Relaxed structures: amorphous In58Sn26Zn16 oxide

A learned potential made each cell by melting and quenching, and DFT then relaxed it at 0 K.

A cell of the glass, with its volume free (In22O59Sn10Zn6), relaxed in r2SCAN+rVV10:
97
Lattice="10.8423 0 0 0 10.8423 0 0 0 10.8423" pbc="T T T"
O 5.557 2.079 0.034
O 1.124 7.774 0.034
O 2.576 10.292 0.103
In 1.598 3.381 0.204
Zn 8.885 8.994 0.218
O 8.306 1.523 0.33
O 3.036 4.894 0.446
O 0.241 5.085 0.384
O 10.348 10.294 0.363
Sn 4.189 0.637 0.618
O 8.333 4.306 0.607
In 5.902 8.749 0.834
Zn 6.999 2.958 1.162
Sn 1.107 9.421 1.298
O 5.9 4.779 1.387
In 1.804 6.345 1.366
In 10.025 1.213 1.73
O 7.643 9.456 1.771
In 4.071 3.849 1.909
Zn 9.666 5.111 1.877
O 4.864 10.146 1.994
O 8.092 6.416 2.094
O 4.045 1.75 2.262
O 5.154 7.433 2.297
O 1.163 0.364 2.373
O 1.996 3.189 2.431
O 10.559 8.562 2.494
O 2.401 8.254 2.579
O 9.977 3.224 2.7
O 6.731 2.286 2.967
O 0.645 5.923 3.048
Sn 6.285 5.887 3.07
In 8.616 8.187 3.19
In 6.93 0.245 3.318
O 9.055 0.424 3.459
Sn 4.186 8.83 3.513
Sn 2.536 1.293 3.568
O 4.655 4.715 3.683
Zn 8.532 2.897 3.952
In 0.76 4.022 3.988
O 7.318 4.468 4.245
In 0.74 7.769 4.246
O 7.089 7.15 4.405
O 5.904 9.677 4.403
O 3.35 10.458 4.443
Sn 5.654 3.25 4.758
O 1.147 1.921 4.895
O 3.842 2.207 5.034
O 4.38 7.419 4.965
O 9.6 7.666 4.967
In 10.275 0.393 5.266
O 0.744 9.659 5.341
O 6.387 1.442 5.352
O 2.307 4.456 5.439
O 10.271 4.721 5.439
In 8.545 5.964 5.531
O 9.147 2.172 5.662
Zn 6.112 8.185 5.772
O 1.842 7.13 5.988
In 4.771 0.236 6.054
Sn 3.503 5.942 6.075
O 5.157 4.571 6.198
Sn 2.4 2.769 6.585
O 8.815 10.515 6.645
Zn 7.691 1.311 6.847
O 8.011 4.463 6.916
Sn 9.843 3.549 7.033
O 7.399 7.218 7.081
O 5.75 9.572 7.142
In 1.221 8.762 7.155
O 3.243 1.024 7.348
O 0.666 2.546 7.518
In 6.333 5.487 7.663
O 4.497 6.64 7.679
In 8.593 8.767 7.685
O 6.043 1.607 8.046
O 3.244 3.895 8.021
O 10.441 7.878 8.078
O 2.944 9.213 8.294
O 0.68 10.604 8.286
O 8.901 2.082 8.439
In 4.832 8.474 8.623
O 10.143 4.742 8.685
Sn 2.453 0.186 8.991
In 4.797 3.04 9.017
In 9.987 0.509 9.348
O 6.292 4.481 9.419
O 8.277 10.014 9.395
In 6.912 0.756 9.709
In 10.567 6.555 9.675
In 9.35 3.378 10.037
O 3.037 1.862 10.112
O 5.831 7.444 10.129
O 5.264 10.249 10.149
O 8.697 7.242 10.293
O 0.069 2.08 10.693
In 7.112 5.887 10.801

A cell of the glass, with its volume free (In22O59Sn10Zn6), relaxed in r2SCAN+rVV10:
97
Lattice="10.7329 0 0 0 10.7329 0 0 0 10.7329" pbc="T T T"
Zn 3.327 1.245 0.1
In 1.653 8.584 0.239
O 7.847 6.46 0.312
O 8.325 8.891 0.385
O 7.232 0.99 0.597
Zn 8.892 10.645 0.702
In 8.88 2.797 0.841
O 10.3 4.324 0.895
O 0.099 7.295 0.926
O 2.087 5.224 0.96
O 0.717 10.312 1.031
Sn 6.533 5.031 1.083
Zn 3.646 6.477 1.183
Zn 4.809 9.553 1.427
O 4.952 3.74 1.554
O 3.247 8.356 1.562
O 4.161 0.663 1.933
In 5.931 1.907 1.948
Sn 0.343 5.756 2.152
In 8.166 7.842 2.202
O 9.392 1.177 2.273
O 7.522 3.579 2.42
In 3.084 3.98 2.447
O 6.274 8.823 2.572
O 6.817 6.137 2.745
Sn 0.254 0.04 2.882
O 1.58 1.834 2.858
O 3.63 5.923 3.154
O 9.624 9.169 3.233
O 9.349 6.149 3.31
O 6.736 0.666 3.51
O 1.224 4.487 3.471
Zn 2.723 8.368 3.503
O 1.162 7.162 3.576
Zn 5.257 6.748 3.765
In 3.229 1.126 3.92
O 1.774 10.003 4.122
Sn 7.94 4.718 4.204
In 8.445 1.457 4.298
O 3.822 3.226 4.269
Sn 5.827 9.712 4.33
O 9.366 3.304 4.42
O 4.396 8.31 4.475
In 0.659 2.791 4.593
O 10.499 0.805 4.739
In 10.112 7.74 4.729
In 2.11 5.747 4.952
O 4.612 0.359 5.117
O 6.198 5.606 5.095
O 6.623 2.988 5.291
O 8.139 7.955 5.53
Sn 4.967 4.088 5.737
O 2.16 1.54 5.817
O 8.581 5.274 6.108
Sn 1.068 10.616 6.109
O 1.207 4.012 6.208
O 3.699 5.62 6.211
O 0.607 6.682 6.167
O 6.471 9.776 6.198
O 8.373 0.788 6.319
In 5.987 1.218 6.492
O 10.357 9.185 6.473
In 7.061 6.555 6.823
Sn 8.315 9.478 6.936
In 10.317 5.005 7.144
O 2.376 9.35 7.071
O 4.452 2.796 7.228
In 2.296 2.734 7.628
O 0.42 0.947 7.723
O 5.819 5.097 7.825
In 0.994 7.883 7.841
O 4.979 0.169 8.098
In 9.127 1.733 8.133
O 5.227 7.774 8.1
O 7.008 2.016 8.277
In 3.944 6.058 8.329
O 8.059 7.692 8.321
O 10.211 3.499 8.537
Sn 3.881 9.317 8.505
O 8.061 10.372 8.726
O 2.645 4.53 8.759
O 0.061 6.186 8.884
In 5.714 3.445 9.051
O 2.742 7.64 9.182
O 0.184 9.024 9.405
Sn 6.376 0.466 9.577
In 0.735 0.44 9.751
O 1.91 2.237 9.844
In 6.532 7.741 9.908
O 2.741 10.274 9.927
In 0.954 4.303 10.005
In 9.504 7.452 10.008
O 9.639 1.361 10.212
O 5.018 1.894 10.246
O 5.416 9.472 10.296
O 7.277 3.791 10.454
O 5.146 6.176 10.712

A cell of the glass, with its volume free (In22O59Sn10Zn6), relaxed in r2SCAN+rVV10:
97
Lattice="10.841 0 0 0 10.841 0 0 0 10.841" pbc="T T T"
O 4.21 3.45 0.147
O 6.407 6.127 0.193
O 9.528 4.826 0.289
O 4.846 8.395 0.443
O 2.356 1.089 0.636
O 5.374 1.2 0.646
O 3.464 6.055 0.598
Sn 8.292 6.28 0.914
In 8.551 0.709 1.04
O 1.02 4.319 1.29
In 5.551 10.143 1.365
O 7.992 2.75 1.455
In 5.953 3.038 1.509
In 0.261 8.682 1.458
O 10.415 1.817 1.578
Sn 2.959 4.393 1.681
Sn 5.033 6.8 1.716
O 9.269 7.765 1.685
Sn 9.8 3.715 2.018
O 9.848 10.217 2.303
O 5.133 4.861 2.392
Zn 2.927 0.906 2.535
O 7.205 0.03 2.581
O 6.77 7.454 2.57
O 8.486 5.22 2.738
O 3.321 2.796 2.773
In 8.193 9.053 2.952
O 4.277 10.457 2.963
O 3.991 7.574 3.242
O 0.811 7.936 3.33
Zn 10.586 0.786 3.415
O 5.963 2.515 3.517
O 2.612 5.108 3.597
O 10.749 3.515 3.822
O 1.564 1.04 3.982
Zn 1.844 3.043 4.301
In 4.578 3.949 4.286
In 7.362 6.274 4.32
Sn 2.353 6.992 4.288
Sn 6.937 1.115 4.43
O 8.939 1.305 4.547
O 8.521 8.052 4.736
In 4.596 9.255 4.65
O 6.538 10.133 5.021
O 6.095 4.955 5.317
In 10.514 8.214 5.278
O 2.598 8.806 5.254
O 10.674 10.23 5.34
O 3.362 2.923 5.544
O 0.636 6.438 5.55
O 5.847 7.716 5.468
In 10.268 4.357 5.618
In 1.919 10.755 5.743
O 8.601 5.46 6.067
O 3.232 6.212 6.068
O 6.446 2.024 6.196
O 3.94 0.085 6.297
Sn 9.732 0.911 6.403
In 7.417 8.863 6.527
O 1.171 4.142 6.629
O 9.275 2.826 6.913
In 7.217 3.814 6.855
In 5.142 6.308 6.851
O 0.747 1.044 7.15
In 4.475 2.171 7.072
Sn 1.661 6.032 7.33
O 9.529 8.081 7.325
O 8.403 10.652 7.319
O 5.224 4.276 7.781
O 6.972 6.989 7.751
Zn 1.337 2.77 7.922
Zn 4.43 10.173 7.962
Sn 8.771 6.247 8.071
O 1.707 7.965 8.129
O 6.186 9.426 8.212
O 10.7 5.887 8.461
O 3.014 2.204 8.614
O 8.009 4.477 8.692
O 5.426 1.228 8.761
O 4.551 7.001 8.891
In 7.251 0.268 9.028
O 2.365 5.168 9.018
In 10.69 8.388 9.117
Zn 9.224 3.117 9.194
O 0.285 3.005 9.579
In 4.378 4.97 9.576
O 3.482 10.131 9.616
In 6.433 7.945 9.699
O 8.874 1.313 9.867
O 8.664 7.306 9.881
In 2.986 8.059 9.916
Sn 3.866 1.329 10.167
In 0.667 5.161 10.286
O 0.075 9.968 10.484
In 0.481 1.182 10.583
O 1.05 7.424 10.761
O 7.253 9.904 10.836

A cell of the glass, with its volume free (In22O59Sn10Zn6), relaxed in r2SCAN+rVV10:
97
Lattice="10.793 0 0 0 10.793 0 0 0 10.793" pbc="T T T"
Sn 5.905 3.983 0.077
O 5.034 5.76 0.204
O 1.402 6.58 0.343
Sn 8.594 6.641 0.426
In 3.375 10.162 0.426
In 0.505 8.532 0.755
O 9.586 2.419 0.939
Zn 6.692 9.286 0.892
O 7.896 0.079 1.017
In 0.57 1.196 1.03
O 6.938 2.489 1.025
O 4.305 3.084 0.967
In 3.354 6.793 1.016
O 7.561 4.96 1.168
O 5.115 10.254 1.394
In 0.562 5.056 1.62
O 7.305 7.627 1.715
O 10.127 6.993 1.884
O 2.49 8.604 1.874
O 2.542 0.665 1.96
O 1.204 3.002 2.03
O 10.791 10.205 2.054
In 6.128 0.994 2.265
Sn 8.381 3.464 2.268
O 2.61 5.367 2.383
In 3.243 2.593 2.634
In 8.874 10.617 2.864
O 9.973 4.366 3.05
In 2.136 9.965 3.448
O 8.325 1.868 3.501
In 6.917 6.685 3.528
O 6.868 10.239 3.486
O 5.116 2.226 3.585
Zn 10.375 7.459 3.714
Zn 0.563 2.707 3.943
O 7.415 4.596 3.86
In 2.659 5.312 4.424
O 2.462 3.144 4.504
O 8.687 7.08 4.602
O 0.786 8.725 4.575
O 1.096 0.767 4.712
O 4.9 5.43 4.695
O 3.712 10.589 4.707
O 0.466 5.907 4.751
In 5.879 3.572 4.944
O 9.237 10.447 4.886
In 9.252 5.007 5.075
O 6.035 7.901 5.061
In 5.653 9.987 5.062
O 2.981 7.35 5.211
O 10.22 3.142 5.511
In 8.796 1.556 5.665
In 2.915 1.353 5.882
Sn 0.159 10.118 5.915
Sn 4.657 6.921 6.132
O 7.313 2.798 6.291
In 1.096 7.147 6.289
O 4.508 2.885 6.494
O 2.341 5.107 6.536
Zn 8.334 7.567 6.494
Zn 0.754 3.89 6.714
O 5.685 0.33 6.783
O 8.136 5.551 6.823
O 10.261 8.45 6.994
O 9.957 0.515 7.217
O 1.872 10.345 7.157
O 1.965 2.504 7.413
O 7.638 9.101 7.431
O 4.664 8.451 7.533
O 10.591 5.315 7.676
O 4.922 5.704 7.718
Sn 3.53 4.127 7.802
In 6.104 2.211 7.875
O 1.921 7.412 8.138
Sn 5.987 9.926 8.383
In 0.479 1.449 8.567
Sn 8.785 4.702 8.61
Sn 2.828 9.125 8.552
In 9.269 9.484 8.695
O 9.586 2.797 8.788
O 7.081 0.755 9.062
O 4.717 3.157 9.188
O 4.162 10.569 9.16
In 0.922 5.943 9.278
O 7.264 3.468 9.403
O 2.44 4.545 9.425
In 5.561 6.976 9.366
O 7.597 6.202 9.476
O 9.945 0.3 9.913
O 6.603 8.733 9.852
O 1.61 9.655 10.117
O 1.717 1.615 10.185
O 3.85 8.047 10.169
O 9.655 8.131 10.245
Sn 8.411 1.623 10.304
Zn 3.017 2.92 10.369
O 9.94 5.229 10.427

A cell of the glass, with its volume free (In24O63Sn10Zn7), relaxed in r2SCAN+rVV10:
104
Lattice="11.0649 0 0 0 11.0649 0 0 0 11.0649" pbc="T T T"
O 0.921 9.868 0.102
In 5.296 2.274 0.374
O 8.903 10.732 0.449
O 8.827 2.759 0.537
O 2.989 5.672 0.682
In 8.054 7.816 0.756
O 1.123 3.373 0.905
O 7.17 5.946 0.905
O 10.097 8.261 0.92
O 10.239 5.59 0.971
Zn 3.243 9.216 1.048
In 4.98 6.348 1.236
Zn 8.657 4.632 1.363
O 0.149 0.974 1.606
O 3.601 1.874 1.629
Sn 2.93 3.849 1.555
Sn 10.508 10.22 1.576
O 4.843 8.402 1.748
O 4.942 4.168 1.805
In 7.18 10.328 1.788
O 6.327 1.14 1.923
In 10.967 6.889 2.381
In 8.359 1.995 2.56
O 2.947 10.268 2.626
O 7.575 3.96 2.835
O 7.61 8.497 2.767
O 8.956 11.044 2.94
In 0.816 2.397 2.954
O 10.053 3.273 3.024
O 1.807 7.108 3.156
O 0.053 9.139 3.19
In 4.46 0.787 3.263
O 5.368 6.303 3.316
O 2.329 3.808 3.51
Sn 5.863 4.481 3.739
In 5.504 8.319 3.72
O 9.566 6.343 3.846
Sn 1.961 9.062 3.841
O 5.329 2.638 4.32
O 5.697 10.396 4.296
O 0.56 0.92 4.367
In 9.114 4.341 4.473
Zn 2.76 6.218 4.624
O 8.387 1.952 4.843
In 9.693 0.311 4.885
O 3.262 1.102 4.919
In 8.695 7.871 4.889
O 3.542 8.166 4.875
In 3.416 3.13 5.383
O 7.156 4.579 5.381
O 4.144 5.08 5.368
O 6.689 8.127 5.518
O 1.563 9.778 5.71
O 9.328 9.585 5.835
In 6.712 2.461 6.032
Sn 1.678 0.786 6.081
O 1.563 6.806 6.218
O 10.098 4.279 6.319
Sn 6.005 9.839 6.317
O 1.646 2.821 6.541
O 10.812 0.675 6.847
O 9.273 6.8 6.856
Sn 2.718 8.412 6.862
O 6.201 0.639 6.993
O 4.873 2.97 7.158
Zn 8.204 5.043 7.152
O 4.256 9.681 7.195
In 0.166 5.761 7.336
Zn 10.706 9.786 7.253
In 4.658 5.239 7.433
In 10.206 2.543 7.557
O 8.032 2.984 7.605
O 2.861 0.811 7.776
O 6.57 5.734 7.954
O 3.885 7.236 8.01
Zn 8.336 7.99 8.048
O 1.315 9.199 8.247
O 6.842 9.295 8.164
Sn 4.813 1.189 8.428
O 2.936 4.818 8.522
In 2.184 2.909 8.706
O 0.216 3.924 8.794
O 9.605 9.417 8.817
O 9.414 1.434 9.3
O 0.614 6.575 9.361
O 8.761 4.649 9.519
In 5.113 8.762 9.475
O 1.131 1.361 9.626
In 8.018 10.59 9.62
In 2.235 10.66 9.597
Sn 7.935 2.769 9.666
O 6.593 1.198 9.757
O 3.958 2.389 9.818
In 2.824 6.463 9.787
O 8.31 7.237 9.828
O 4.354 10.744 9.767
Sn 6.998 5.699 9.911
In 11.021 8.434 9.987
O 5.225 6.704 10.219
O 6.337 3.798 10.341
Zn 10.602 5.096 10.254
O 3.09 8.494 10.375
In 10.799 2.004 10.951
O 6.74 9.351 10.966
